Relaxed structures from a DFT study of the hcp Ru(0001) / 7 N atoms per nm² / hcp Ru(0001) junction

They can include metastable forms and reference structures, such as a clean host or a free molecule. Learned potentials proposed many of the starting structures, and made any amorphous part.

The stack (N4Ru90), relaxed in r2SCAN under constraints:
94
Lattice="8.113 0 0 -4.0565 7.0261 0 0 0 33" pbc="T T F"
Ru 0 1.561 6.5
Ru 2.704 1.561 6.5
Ru 5.409 1.561 6.5
Ru -1.352 3.903 6.5
Ru 1.352 3.903 6.5
Ru 4.057 3.903 6.5
Ru -2.704 6.245 6.5
Ru 0 6.245 6.5
Ru 2.704 6.245 6.5
Ru 0 0 8.631
Ru 2.704 0 8.631
Ru 5.409 0 8.631
Ru -1.352 2.342 8.631
Ru 1.352 2.342 8.631
Ru 4.057 2.342 8.631
Ru -2.704 4.684 8.631
Ru 0 4.684 8.631
Ru 2.704 4.684 8.631
Ru 0.004 1.562 10.744
Ru 5.407 1.558 10.744
Ru -1.353 3.907 10.744
Ru 1.356 3.905 10.74
Ru 4.054 3.906 10.74
Ru 2.705 6.243 10.74
Ru 2.703 1.563 10.751
Ru -2.703 6.244 10.751
Ru 0.003 6.247 10.751
Ru 0.002 0.002 12.851
Ru 2.705 0 12.922
Ru -1.351 2.342 12.884
Ru 1.358 2.348 12.929
Ru 4.06 2.34 12.851
Ru -0.001 4.683 12.851
Ru 2.706 4.684 12.932
Ru 5.403 4.685 12.928
Ru 1.357 7.018 12.928
Ru 2.644 1.528 15.033
Ru 5.398 1.509 14.999
Ru 0.054 1.575 14.999
Ru -1.389 3.94 14.999
Ru 1.419 3.887 15.044
Ru 4.04 3.967 15.043
Ru -2.641 6.206 15.035
Ru 2.66 6.197 15.044
Ru 0.006 6.315 15.033
N -1.349 2.342 16.278
N 3.984 2.341 16.278
N 0.04 4.748 16.278
N -4.016 6.961 16.278
Ru 4.042 0.716 17.513
Ru 1.421 0.796 17.512
Ru 2.645 3.155 17.522
Ru 4.065 5.394 17.523
Ru -1.395 5.512 17.512
Ru 1.417 5.502 17.521
Ru 6.726 0.743 17.556
Ru 0.055 3.107 17.557
Ru 5.4 3.174 17.556
Ru 1.362 2.335 19.627
Ru -2.696 4.691 19.628
Ru 2.709 4.683 19.634
Ru -1.347 7.025 19.624
Ru 1.35 7.024 19.627
Ru 0.003 0 19.705
Ru -1.347 2.341 19.672
Ru 4.064 2.343 19.705
Ru 0.006 4.68 19.705
Ru 1.361 0.778 21.815
Ru 4.06 0.777 21.816
Ru 6.765 0.776 21.812
Ru 0.01 3.121 21.812
Ru 2.708 3.12 21.805
Ru 5.413 3.124 21.812
Ru -1.346 5.466 21.815
Ru 1.358 5.465 21.804
Ru 4.065 5.462 21.805
Ru -1.345 2.341 23.925
Ru 1.359 2.341 23.925
Ru 4.063 2.341 23.925
Ru -2.697 4.683 23.925
Ru 0.007 4.683 23.925
Ru 2.711 4.683 23.925
Ru -4.05 7.025 23.925
Ru -1.345 7.025 23.925
Ru 1.359 7.025 23.925
Ru 1.359 0.78 26.056
Ru 4.063 0.78 26.056
Ru 6.768 0.78 26.056
Ru 0.007 3.122 26.056
Ru 2.711 3.122 26.056
Ru 5.416 3.122 26.056
Ru -1.345 5.464 26.056
Ru 1.359 5.464 26.056
Ru 4.063 5.464 26.056

The stack (N4Ru90), relaxed in r2SCAN under constraints:
94
Lattice="8.113 0 0 -4.0565 7.0261 0 0 0 33" pbc="T T F"
Ru 0 1.561 6.5
Ru 2.704 1.561 6.5
Ru 5.409 1.561 6.5
Ru -1.352 3.903 6.5
Ru 1.352 3.903 6.5
Ru 4.057 3.903 6.5
Ru -2.704 6.245 6.5
Ru 0 6.245 6.5
Ru 2.704 6.245 6.5
Ru 0 0 8.631
Ru 2.704 0 8.631
Ru 5.409 0 8.631
Ru -1.352 2.342 8.631
Ru 1.352 2.342 8.631
Ru 4.057 2.342 8.631
Ru -2.704 4.684 8.631
Ru 0 4.684 8.631
Ru 2.704 4.684 8.631
Ru -1.351 3.905 10.732
Ru 1.355 3.909 10.742
Ru 4.055 3.909 10.742
Ru -2.705 6.249 10.739
Ru 0.003 6.249 10.739
Ru -0.002 1.561 10.758
Ru 2.705 1.558 10.758
Ru 5.412 1.561 10.758
Ru 2.705 6.25 10.753
Ru -0.001 0.004 12.909
Ru 5.413 0.004 12.909
Ru -1.35 2.338 12.924
Ru 1.355 2.347 12.87
Ru 4.057 2.347 12.87
Ru -2.705 4.684 12.866
Ru 0.004 4.684 12.866
Ru 2.706 4.696 12.915
Ru -1.35 7.023 12.924
Ru 2.707 1.502 14.999
Ru -1.349 3.881 14.992
Ru 1.396 3.951 14.994
Ru 4.018 3.951 14.994
Ru -2.721 6.318 15.027
Ru 0.022 6.318 15.027
Ru -0.073 1.511 15.056
Ru 5.488 1.511 15.056
Ru 2.707 6.285 15.12
N 1.32 2.304 16.281
N 4.096 2.305 16.281
N -2.736 4.76 16.27
N 0.039 4.76 16.27
Ru 6.765 0.78 17.432
Ru 1.338 0.747 17.524
Ru 4.08 0.747 17.524
Ru 1.433 5.553 17.495
Ru 3.985 5.553 17.495
Ru -0.037 3.114 17.557
Ru 5.454 3.113 17.557
Ru 2.709 3.183 17.56
Ru -1.348 5.562 17.552
Ru 0.002 0.034 19.643
Ru 2.71 0.042 19.627
Ru 5.417 0.034 19.642
Ru -1.347 2.369 19.636
Ru 2.71 4.727 19.627
Ru 1.355 2.38 19.685
Ru 4.064 2.38 19.685
Ru -2.698 4.717 19.682
Ru 0.004 4.717 19.682
Ru 1.357 0.815 21.812
Ru 4.065 0.815 21.812
Ru 6.767 0.814 21.798
Ru 0.004 3.155 21.81
Ru 2.711 3.16 21.82
Ru 5.417 3.155 21.81
Ru -1.346 5.506 21.793
Ru 1.361 5.504 21.793
Ru 4.06 5.504 21.793
Ru 0.007 0.038 23.92
Ru 2.711 0.038 23.92
Ru 5.416 0.038 23.92
Ru -1.345 2.38 23.92
Ru 1.359 2.38 23.92
Ru 4.064 2.38 23.92
Ru -2.697 4.722 23.92
Ru 0.007 4.722 23.92
Ru 2.711 4.722 23.92
Ru 1.359 0.819 26.051
Ru 4.064 0.819 26.051
Ru 6.768 0.819 26.051
Ru 0.007 3.161 26.051
Ru 2.711 3.161 26.051
Ru 5.416 3.161 26.051
Ru -1.345 5.503 26.051
Ru 1.359 5.503 26.051
Ru 4.064 5.503 26.051

The stack (N4Ru90), relaxed in r2SCAN under constraints:
94
Lattice="8.113 0 0 -4.0565 7.0261 0 0 0 33" pbc="T T F"
Ru 0 1.561 6.5
Ru 2.704 1.561 6.5
Ru 5.409 1.561 6.5
Ru -1.352 3.903 6.5
Ru 1.352 3.903 6.5
Ru 4.057 3.903 6.5
Ru -2.704 6.245 6.5
Ru 0 6.245 6.5
Ru 2.704 6.245 6.5
Ru 0 0 8.631
Ru 2.704 0 8.631
Ru 5.409 0 8.631
Ru -1.352 2.342 8.631
Ru 1.352 2.342 8.631
Ru 4.057 2.342 8.631
Ru -2.704 4.684 8.631
Ru 0 4.684 8.631
Ru 2.704 4.684 8.631
Ru -0.002 1.559 10.74
Ru 5.406 1.559 10.74
Ru -1.354 3.905 10.735
Ru 2.702 6.249 10.734
Ru -2.712 6.251 10.746
Ru 0.003 6.251 10.746
Ru 2.702 1.567 10.769
Ru 1.355 3.905 10.758
Ru 4.05 3.905 10.758
Ru 2.7 0.002 12.868
Ru 5.405 0.003 12.92
Ru 8.108 0.003 12.919
Ru 1.349 2.345 12.923
Ru 4.051 2.345 12.923
Ru 6.757 2.346 12.857
Ru -0.002 4.692 12.873
Ru 2.7 4.689 12.912
Ru 5.403 4.692 12.872
Ru -1.358 3.894 14.944
Ru 0.033 1.516 15.028
Ru 5.365 1.516 15.028
Ru 2.699 1.652 15.049
Ru -2.774 6.283 15.015
Ru 0.059 6.283 15.015
Ru 1.425 3.88 15.051
Ru 3.973 3.881 15.051
Ru 2.699 6.262 15.067
N 2.7 0.097 16.291
N 6.755 2.239 16.268
N 0.089 4.681 16.28
N 5.31 4.681 16.279
Ru 6.756 0.685 17.51
Ru 1.309 0.821 17.531
Ru 4.09 0.821 17.531
Ru 0.059 3.08 17.545
Ru 2.699 3.1 17.492
Ru 5.339 3.08 17.544
Ru 1.426 5.482 17.508
Ru 3.973 5.482 17.508
Ru -1.357 5.468 17.615
Ru 1.348 2.333 19.64
Ru 4.051 2.333 19.64
Ru 2.7 4.674 19.647
Ru 1.349 7.017 19.636
Ru 4.051 7.017 19.636
Ru 6.756 2.335 19.691
Ru -0.003 4.671 19.687
Ru 5.403 4.671 19.687
Ru -1.357 7.017 19.703
Ru 1.349 0.778 21.82
Ru 4.053 0.778 21.82
Ru 6.758 0.77 21.79
Ru 0.002 3.112 21.813
Ru 2.701 3.114 21.825
Ru 5.4 3.112 21.813
Ru -1.355 5.458 21.824
Ru 1.354 5.458 21.802
Ru 4.048 5.458 21.802
Ru 1.351 2.337 23.929
Ru 4.055 2.337 23.929
Ru 6.759 2.337 23.929
Ru -0.001 4.679 23.929
Ru 2.703 4.679 23.929
Ru 5.407 4.679 23.929
Ru -1.354 7.021 23.929
Ru 1.351 7.021 23.929
Ru 4.055 7.021 23.929
Ru 1.351 0.776 26.06
Ru 4.055 0.776 26.06
Ru 6.759 0.776 26.06
Ru -0.001 3.118 26.06
Ru 2.703 3.118 26.06
Ru 5.407 3.118 26.06
Ru -1.354 5.46 26.06
Ru 1.351 5.46 26.06
Ru 4.055 5.46 26.06

The stack (N4Ru89), relaxed in r2SCAN under constraints:
93
Lattice="8.113 0 0 -4.0565 7.0261 0 0 0 33" pbc="T T F"
Ru 0 1.561 6.5
Ru 2.704 1.561 6.5
Ru 5.409 1.561 6.5
Ru -1.352 3.903 6.5
Ru 1.352 3.903 6.5
Ru 4.057 3.903 6.5
Ru -2.704 6.245 6.5
Ru 0 6.245 6.5
Ru 2.704 6.245 6.5
Ru 0 0 8.631
Ru 2.704 0 8.631
Ru 5.409 0 8.631
Ru -1.352 2.342 8.631
Ru 1.352 2.342 8.631
Ru 4.057 2.342 8.631
Ru -2.704 4.684 8.631
Ru 0 4.684 8.631
Ru 2.704 4.684 8.631
Ru 2.704 1.565 10.742
Ru 5.406 1.566 10.748
Ru 1.355 3.901 10.741
Ru 4.056 3.903 10.736
Ru 2.709 6.241 10.748
Ru 0 1.562 10.755
Ru -1.355 3.903 10.759
Ru -2.707 6.244 10.759
Ru -0.004 6.244 10.776
Ru -0.007 0.029 12.864
Ru 2.687 0.006 12.908
Ru 5.423 0.007 12.86
Ru -1.331 2.322 12.863
Ru 1.326 2.328 12.851
Ru 4.053 2.336 12.915
Ru -2.704 4.684 12.904
Ru -0.004 4.666 12.909
Ru 2.697 4.684 12.912
Ru 2.757 1.547 15.006
Ru 5.364 1.609 14.994
Ru 4.04 3.894 15.024
Ru -1.365 3.982 15.028
Ru 1.368 3.957 15.005
Ru -2.643 6.196 15.028
Ru -0.087 6.195 15.018
Ru 2.724 6.182 14.994
N -1.39 2.425 16.25
N 1.438 2.392 16.235
N 1.267 6.978 16.234
N -4.003 6.953 16.251
Ru 1.413 0.761 17.446
Ru 0.012 3.187 17.445
Ru 2.781 3.169 17.441
Ru 5.363 3.179 17.441
Ru 4.082 5.399 17.443
Ru -1.331 5.478 17.446
Ru 4.002 0.789 17.482
Ru 6.779 0.793 17.508
Ru 1.331 5.415 17.481
Ru 0.01 0.011 19.62
Ru 2.708 0.008 19.577
Ru 5.424 0.011 19.63
Ru -1.338 2.349 19.619
Ru 1.358 2.348 19.63
Ru 4.064 2.349 19.572
Ru -2.693 4.693 19.586
Ru 0.007 4.685 19.576
Ru 2.713 4.691 19.572
Ru 1.366 0.783 21.747
Ru 0.008 3.134 21.747
Ru 2.715 3.131 21.723
Ru 5.414 3.132 21.733
Ru 4.066 5.467 21.734
Ru 4.061 0.782 21.756
Ru 6.766 0.785 21.757
Ru -1.343 5.471 21.765
Ru 1.354 5.47 21.756
Ru 0.007 0.006 23.863
Ru 2.712 0.006 23.863
Ru 5.416 0.006 23.863
Ru -1.345 2.348 23.863
Ru 1.359 2.348 23.863
Ru 4.064 2.348 23.863
Ru -2.697 4.69 23.863
Ru 0.007 4.69 23.863
Ru 2.712 4.69 23.863
Ru 1.359 0.787 25.994
Ru 4.064 0.787 25.994
Ru 6.768 0.787 25.994
Ru 0.007 3.129 25.994
Ru 2.712 3.129 25.994
Ru 5.416 3.129 25.994
Ru -1.345 5.471 25.994
Ru 1.359 5.471 25.994
Ru 4.064 5.471 25.994

The stack (N4Ru89), relaxed in r2SCAN under constraints:
93
Lattice="8.113 0 0 -4.0565 7.0261 0 0 0 33" pbc="T T F"
Ru 0 1.561 6.5
Ru 2.704 1.561 6.5
Ru 5.409 1.561 6.5
Ru -1.352 3.903 6.5
Ru 1.352 3.903 6.5
Ru 4.057 3.903 6.5
Ru -2.704 6.245 6.5
Ru 0 6.245 6.5
Ru 2.704 6.245 6.5
Ru 0 0 8.631
Ru 2.704 0 8.631
Ru 5.409 0 8.631
Ru -1.352 2.342 8.631
Ru 1.352 2.342 8.631
Ru 4.057 2.342 8.631
Ru -2.704 4.684 8.631
Ru 0 4.684 8.631
Ru 2.704 4.684 8.631
Ru 0.004 1.565 10.745
Ru 2.702 1.562 10.742
Ru 4.056 3.905 10.742
Ru -2.701 6.244 10.729
Ru 2.703 6.241 10.745
Ru 5.406 1.564 10.771
Ru -1.351 3.909 10.757
Ru 1.353 3.903 10.773
Ru -0.004 6.242 10.756
Ru 2.714 0.004 12.916
Ru 4.046 2.349 12.888
Ru -1.353 2.353 12.886
Ru 1.353 2.375 12.879
Ru 0.023 4.673 12.861
Ru 2.676 4.668 12.879
Ru 5.41 4.676 12.916
Ru -4.053 7.025 12.851
Ru 1.342 7.022 12.886
Ru -0.044 1.588 14.945
Ru 2.661 6.274 14.946
Ru 2.794 1.517 15.024
Ru -1.413 3.859 15.029
Ru 4.142 3.85 15.023
Ru -2.639 6.209 14.996
Ru 0.01 6.322 15.029
Ru 5.381 1.578 15.128
N 1.41 2.263 16.241
N -0.029 4.702 16.221
N 2.804 4.68 16.241
N -4.026 7.012 16.209
Ru 4.172 0.772 17.407
Ru 6.739 0.797 17.437
Ru 5.476 3.033 17.406
Ru 0.016 3.082 17.432
Ru 2.814 3.063 17.441
Ru 1.398 5.476 17.433
Ru 1.475 0.724 17.492
Ru 4.17 5.393 17.492
Ru -1.335 5.459 17.455
Ru -1.275 2.305 19.565
Ru 1.425 2.308 19.608
Ru 4.127 2.306 19.582
Ru -2.62 4.636 19.58
Ru 0.079 4.643 19.618
Ru 2.774 4.645 19.608
Ru -3.98 6.987 19.615
Ru -1.265 6.984 19.579
Ru 1.427 6.984 19.566
Ru 1.433 0.739 21.723
Ru 4.139 0.743 21.736
Ru 6.833 0.744 21.738
Ru 0.072 3.082 21.747
Ru 2.786 3.08 21.734
Ru 5.487 3.076 21.736
Ru -1.275 5.425 21.729
Ru 1.428 5.429 21.747
Ru 4.136 5.422 21.723
Ru -1.274 2.303 23.851
Ru 1.43 2.303 23.851
Ru 4.134 2.303 23.851
Ru -2.627 4.645 23.851
Ru 0.078 4.645 23.851
Ru 2.782 4.645 23.851
Ru -3.979 6.987 23.851
Ru -1.274 6.987 23.851
Ru 1.43 6.987 23.851
Ru 1.43 0.741 25.982
Ru 4.134 0.741 25.982
Ru 6.839 0.741 25.982
Ru 0.078 3.083 25.982
Ru 2.782 3.083 25.982
Ru 5.486 3.083 25.982
Ru -1.274 5.425 25.982
Ru 1.43 5.425 25.982
Ru 4.134 5.425 25.982

The stack (N4Ru89), relaxed in r2SCAN under constraints:
93
Lattice="8.113 0 0 -4.0565 7.0261 0 0 0 33" pbc="T T F"
Ru 0 1.561 6.5
Ru 2.704 1.561 6.5
Ru 5.409 1.561 6.5
Ru -1.352 3.903 6.5
Ru 1.352 3.903 6.5
Ru 4.057 3.903 6.5
Ru -2.704 6.245 6.5
Ru 0 6.245 6.5
Ru 2.704 6.245 6.5
Ru 0 0 8.631
Ru 2.704 0 8.631
Ru 5.409 0 8.631
Ru -1.352 2.342 8.631
Ru 1.352 2.342 8.631
Ru 4.057 2.342 8.631
Ru -2.704 4.684 8.631
Ru 0 4.684 8.631
Ru 2.704 4.684 8.631
Ru 5.406 1.56 10.747
Ru -1.35 3.908 10.737
Ru 4.053 3.906 10.735
Ru -2.706 6.248 10.742
Ru 2.699 6.242 10.743
Ru -0.001 1.557 10.753
Ru 2.707 1.563 10.765
Ru 1.354 3.908 10.755
Ru 0.006 6.246 10.765
Ru -2.696 4.685 12.847
Ru 5.405 0.01 12.894
Ru 1.344 2.336 12.855
Ru 4.058 2.342 12.922
Ru 6.759 2.343 12.865
Ru 0.003 4.685 12.912
Ru 2.708 4.683 12.918
Ru -1.347 7.025 12.894
Ru 4.047 7.021 12.914
Ru -0.063 1.499 14.997
Ru 2.787 1.507 15.025
Ru -1.324 3.919 15.007
Ru 4.008 3.893 15.009
Ru 1.364 4 15.02
Ru -2.71 6.313 15.001
Ru 5.335 1.522 15.056
Ru 2.663 6.207 15.097
Ru 0.045 6.263 15.104
N 1.374 2.315 16.148
N -2.692 4.766 16.16
N 6.707 2.321 16.263
Ru 1.289 5.538 17.334
Ru 4.005 5.594 17.335
Ru 4.02 0.698 17.377
Ru 6.707 0.733 17.449
Ru 2.664 3.104 17.432
Ru -1.278 5.534 17.414
Ru 1.357 0.746 17.467
Ru -0.023 3.188 17.489
N 4.13 3.944 18.401
Ru -0.018 0.038 19.559
Ru 2.697 0.01 19.565
Ru 5.395 0.014 19.564
Ru 1.31 2.34 19.626
Ru 4.072 2.295 19.594
Ru -1.353 2.356 19.623
Ru -2.651 4.703 19.625
Ru -0.008 4.692 19.564
Ru 2.674 4.706 19.559
Ru 1.355 0.788 21.749
Ru 4.061 0.78 21.737
Ru 6.759 0.789 21.742
Ru -0.003 3.136 21.746
Ru 2.704 3.128 21.741
Ru 5.421 3.128 21.729
Ru 1.358 5.477 21.731
Ru 4.064 5.482 21.738
Ru -1.333 5.487 21.753
Ru 0.004 0.009 23.853
Ru 2.709 0.009 23.853
Ru 5.413 0.009 23.853
Ru -1.348 2.351 23.853
Ru 1.357 2.351 23.853
Ru 4.061 2.351 23.853
Ru -2.7 4.693 23.853
Ru 0.004 4.693 23.853
Ru 2.709 4.693 23.853
Ru 1.357 0.79 25.984
Ru 4.061 0.79 25.984
Ru 6.765 0.79 25.984
Ru 0.004 3.132 25.984
Ru 2.709 3.132 25.984
Ru 5.413 3.132 25.984
Ru -1.348 5.474 25.984
Ru 1.357 5.474 25.984
Ru 4.061 5.474 25.984

The stack (N4Ru90), relaxed in r2SCAN under constraints:
94
Lattice="8.113 0 0 -4.0565 7.0261 0 0 0 33" pbc="T T F"
Ru 0 1.561 6.5
Ru 2.704 1.561 6.5
Ru 5.409 1.561 6.5
Ru -1.352 3.903 6.5
Ru 1.352 3.903 6.5
Ru 4.057 3.903 6.5
Ru -2.704 6.245 6.5
Ru 0 6.245 6.5
Ru 2.704 6.245 6.5
Ru 0 0 8.631
Ru 2.704 0 8.631
Ru 5.409 0 8.631
Ru -1.352 2.342 8.631
Ru 1.352 2.342 8.631
Ru 4.057 2.342 8.631
Ru -2.704 4.684 8.631
Ru 0 4.684 8.631
Ru 2.704 4.684 8.631
Ru 2.702 1.559 10.749
Ru -1.354 3.905 10.744
Ru 1.353 3.902 10.736
Ru -2.703 6.246 10.745
Ru 0 6.248 10.737
Ru 2.707 6.249 10.747
Ru -0.001 1.56 10.762
Ru 5.41 1.559 10.765
Ru 4.06 3.904 10.754
Ru 2.697 0.002 12.909
Ru 5.418 0.001 12.922
Ru -1.349 2.338 12.911
Ru 1.347 2.328 12.909
Ru 4.055 2.338 12.86
Ru -2.701 4.692 12.919
Ru 0.007 4.682 12.851
Ru 2.707 4.682 12.871
Ru 4.053 7.022 12.882
Ru 2.598 1.493 15.023
Ru 5.491 1.52 15.041
Ru 1.35 3.847 14.975
Ru -1.401 3.883 14.997
Ru 4.112 3.935 14.987
Ru -0.016 6.323 15.009
Ru 2.728 6.34 15.042
Ru -0.002 1.538 15.134
Ru -2.699 6.268 15.09
N 4.012 2.246 16.185
N -0.015 4.725 16.166
N 2.745 4.746 16.251
Ru 1.29 0.781 17.43
Ru 6.789 0.779 17.42
Ru 0.07 3.016 17.362
Ru 5.391 3.091 17.426
Ru -1.414 5.625 17.365
Ru 4.053 0.751 17.509
Ru 2.666 3.088 17.531
Ru 1.363 5.567 17.501
Ru 4.098 5.56 17.465
N -1.295 3.957 18.462
Ru -0.012 0.02 19.612
Ru 2.695 0.045 19.631
Ru 5.403 0.033 19.609
Ru 1.36 2.35 19.623
Ru 6.758 2.292 19.666
Ru 4.019 2.352 19.677
Ru 0.061 4.75 19.701
Ru 2.697 4.699 19.656
Ru 5.336 4.748 19.659
Ru 1.348 0.806 21.786
Ru 4.05 0.804 21.799
Ru 6.762 0.801 21.818
Ru 0.002 3.142 21.806
Ru 2.698 3.14 21.806
Ru 5.4 3.14 21.807
Ru -1.357 5.498 21.795
Ru 1.363 5.501 21.818
Ru 4.049 5.495 21.807
Ru -0.003 0.025 23.916
Ru 2.701 0.025 23.916
Ru 5.405 0.025 23.916
Ru -1.355 2.367 23.916
Ru 1.349 2.367 23.916
Ru 4.053 2.367 23.916
Ru -2.708 4.709 23.916
Ru -0.003 4.709 23.916
Ru 2.701 4.709 23.916
Ru 1.349 0.806 26.047
Ru 4.053 0.806 26.047
Ru 6.758 0.806 26.047
Ru -0.003 3.148 26.047
Ru 2.701 3.148 26.047
Ru 5.405 3.148 26.047
Ru -1.355 5.49 26.047
Ru 1.349 5.49 26.047
Ru 4.053 5.49 26.047

The stack (N4Ru89), relaxed in r2SCAN under constraints:
93
Lattice="8.113 0 0 -4.0565 7.0261 0 0 0 33" pbc="T T F"
Ru 0 1.561 6.5
Ru 2.704 1.561 6.5
Ru 5.409 1.561 6.5
Ru -1.352 3.903 6.5
Ru 1.352 3.903 6.5
Ru 4.057 3.903 6.5
Ru -2.704 6.245 6.5
Ru 0 6.245 6.5
Ru 2.704 6.245 6.5
Ru 0 0 8.631
Ru 2.704 0 8.631
Ru 5.409 0 8.631
Ru -1.352 2.342 8.631
Ru 1.352 2.342 8.631
Ru 4.057 2.342 8.631
Ru -2.704 4.684 8.631
Ru 0 4.684 8.631
Ru 2.704 4.684 8.631
Ru -0.001 1.561 10.727
Ru 5.409 1.561 10.74
Ru -1.355 3.904 10.742
Ru -2.706 6.243 10.742
Ru 2.704 6.246 10.74
Ru 2.705 1.567 10.758
Ru 1.357 3.901 10.758
Ru 4.057 3.904 10.756
Ru 0.006 6.249 10.758
Ru 5.413 0.002 12.922
Ru 1.36 2.345 12.926
Ru 4.056 2.34 12.904
Ru -1.349 2.356 12.869
Ru 0 4.688 12.86
Ru 2.703 4.683 12.904
Ru 5.405 4.68 12.924
Ru -4.041 7.02 12.87
Ru -1.348 7.022 12.86
Ru 5.353 1.546 15.014
Ru 0.019 1.571 14.976
Ru -1.403 3.926 15.011
Ru -2.708 6.187 15.013
Ru 2.664 6.203 15.012
Ru 0.044 6.269 15.029
Ru 2.716 1.645 15.059
Ru 1.433 3.869 15.059
Ru 4.028 3.885 15.117
N 2.744 0.066 16.236
N 0.08 4.682 16.235
N 6.683 2.354 16.278
N 4.03 6.949 16.277
Ru 2.706 3.122 17.432
Ru 6.679 0.732 17.524
Ru 1.364 0.805 17.519
Ru 4.08 0.809 17.486
Ru 0.029 3.12 17.52
Ru 5.3 3.148 17.476
Ru 4.027 5.354 17.476
Ru 1.39 5.468 17.485
Ru 1.329 2.326 19.592
Ru 4.032 2.327 19.605
Ru 6.74 2.34 19.633
Ru -2.695 4.686 19.594
Ru 2.682 4.666 19.603
Ru -1.378 6.985 19.65
Ru 1.313 7 19.589
Ru 4.047 7.004 19.633
Ru -0.045 4.677 19.652
Ru 6.738 0.764 21.739
Ru 2.689 3.111 21.747
Ru 5.388 3.111 21.742
Ru 4.038 5.447 21.742
Ru 1.34 0.769 21.762
Ru 4.038 0.768 21.76
Ru -0.014 3.112 21.763
Ru -1.372 5.45 21.753
Ru 1.336 5.45 21.759
Ru 1.336 2.328 23.871
Ru 4.041 2.328 23.871
Ru 6.745 2.328 23.871
Ru -0.016 4.67 23.871
Ru 2.688 4.67 23.871
Ru 5.393 4.67 23.871
Ru -1.368 7.012 23.871
Ru 1.336 7.012 23.871
Ru 4.041 7.012 23.871
Ru 1.336 0.767 26.002
Ru 4.041 0.767 26.002
Ru 6.745 0.767 26.002
Ru -0.016 3.109 26.002
Ru 2.688 3.109 26.002
Ru 5.393 3.109 26.002
Ru -1.368 5.451 26.002
Ru 1.336 5.451 26.002
Ru 4.041 5.451 26.002

The stack (N4Ru90), relaxed in r2SCAN under constraints:
94
Lattice="8.113 0 0 -4.0565 7.0261 0 0 0 33" pbc="T T F"
Ru 0 1.561 6.5
Ru 2.704 1.561 6.5
Ru 5.409 1.561 6.5
Ru -1.352 3.903 6.5
Ru 1.352 3.903 6.5
Ru 4.057 3.903 6.5
Ru -2.704 6.245 6.5
Ru 0 6.245 6.5
Ru 2.704 6.245 6.5
Ru 0 0 8.631
Ru 2.704 0 8.631
Ru 5.409 0 8.631
Ru -1.352 2.342 8.631
Ru 1.352 2.342 8.631
Ru 4.057 2.342 8.631
Ru -2.704 4.684 8.631
Ru 0 4.684 8.631
Ru 2.704 4.684 8.631
Ru 2.704 1.568 10.745
Ru 1.351 3.903 10.746
Ru -2.712 6.241 10.748
Ru 0.005 6.243 10.745
Ru -0.011 1.565 10.75
Ru 5.419 1.567 10.759
Ru -1.356 3.893 10.751
Ru 4.063 3.905 10.757
Ru 2.708 6.25 10.757
Ru 2.707 0.002 12.815
Ru 0.008 0.015 12.892
Ru 5.407 0.007 12.888
Ru -1.347 2.345 12.915
Ru 1.333 2.334 12.868
Ru 4.062 2.339 12.89
Ru -2.688 4.683 12.893
Ru -0.016 4.673 12.869
Ru 2.704 4.684 12.89
Ru 2.621 1.511 14.988
Ru 1.275 3.858 15.001
Ru 4.103 3.882 15.024
Ru -2.71 6.243 15.012
Ru -0.085 6.201 14.988
Ru 2.708 6.296 15.022
Ru -0.03 1.576 15.123
Ru 5.451 1.586 15.073
Ru -1.353 3.871 15.123
N 4.071 0.788 16.374
N 2.72 3.108 16.36
N 1.348 5.484 16.36
N 4.182 5.537 16.402
Ru -1.269 2.389 17.401
Ru 0.049 0.127 17.54
Ru 1.312 2.321 17.509
Ru -2.568 4.661 17.54
Ru -0.037 4.658 17.509
Ru -1.363 7.018 17.546
Ru 5.496 0.063 17.601
Ru 4.156 2.384 17.601
Ru 2.742 4.704 17.675
Ru 1.402 0.815 19.659
Ru 4.118 0.814 19.72
Ru 6.829 0.822 19.688
Ru 2.763 3.142 19.717
Ru 0.056 3.154 19.676
Ru 5.481 3.159 19.687
Ru -1.296 5.489 19.659
Ru 1.4 5.504 19.717
Ru 4.123 5.502 19.738
Ru 0.063 0.038 21.836
Ru 5.468 0.036 21.848
Ru -1.289 2.378 21.82
Ru 1.409 2.372 21.843
Ru 4.118 2.374 21.848
Ru -2.639 4.718 21.836
Ru 0.056 4.716 21.843
Ru 2.764 4.718 21.84
Ru 2.762 0.032 21.859
Ru 1.412 0.814 23.958
Ru 4.117 0.814 23.958
Ru 6.821 0.814 23.958
Ru 0.06 3.156 23.958
Ru 2.764 3.156 23.958
Ru 5.469 3.156 23.958
Ru -1.292 5.498 23.958
Ru 1.412 5.498 23.958
Ru 4.117 5.498 23.958
Ru 0.06 0.033 26.089
Ru 2.764 0.033 26.089
Ru 5.469 0.033 26.089
Ru -1.292 2.375 26.089
Ru 1.412 2.375 26.089
Ru 4.117 2.375 26.089
Ru -2.644 4.717 26.089
Ru 0.06 4.717 26.089
Ru 2.764 4.717 26.089
